Relaxed crystal structures

Ba3LaAu4 (P4/mmm), relaxed in r2SCAN:
{"group": "P4/mmm", "cell": {"a": 3.928, "c": 15.777}, "sites": [["Ba", "1a", 0, 0, 0], ["Ba", "2g", 0, 0, 0.2548], ["La", "1b", 0, 0, 0.5], ["Au", "2h", 0.5, 0.5, 0.126], ["Au", "2h", 0.5, 0.5, 0.3991]]}

Ba3LaTl4 (P4/mmm), relaxed in r2SCAN:
{"group": "P4/mmm", "cell": {"a": 4.173, "c": 16.878}, "sites": [["Ba", "1a", 0, 0, 0], ["Ba", "2g", 0, 0, 0.2591], ["La", "1b", 0, 0, 0.5], ["Tl", "2h", 0.5, 0.5, 0.126], ["Tl", "2h", 0.5, 0.5, 0.3945]]}

BaLaRh4 (F-43m), relaxed in r2SCAN:
{"group": "F-43m", "cell": {"a": 7.741}, "sites": [["Ba", "4a", 0, 0, 0], ["La", "4c", 0.25, 0.25, 0.25], ["Rh", "16e", 0.6247, 0.6247, 0.6247]]}

BaLaPb (I4/mmm), relaxed in r2SCAN:
{"group": "I4/mmm", "cell": {"a": 5.125, "c": 18.811}, "sites": [["Ba", "4e", 0, 0, 0.1796], ["La", "4c", 0, 0.5, 0], ["Pb", "4e", 0, 0, 0.3771]]}

Ba2LaPt (P4/nmm), relaxed in r2SCAN:
{"group": "P4/nmm", "origin": 2, "cell": {"a": 4.262, "c": 20.261}, "sites": [["Ba", "2c", 0.25, 0.25, 0.0885], ["Ba", "2c", 0.25, 0.25, 0.7308], ["La", "2c", 0.25, 0.25, 0.4332], ["Pt", "2c", 0.25, 0.25, 0.5775]]}

Ba8La (I4/mmm), relaxed in r2SCAN:
{"group": "I4/mmm", "cell": {"a": 13.661, "c": 6.046}, "sites": [["Ba", "8h", 0.3412, 0.3412, 0], ["Ba", "8i", 0.3252, 0, 0], ["La", "2a", 0, 0, 0]]}
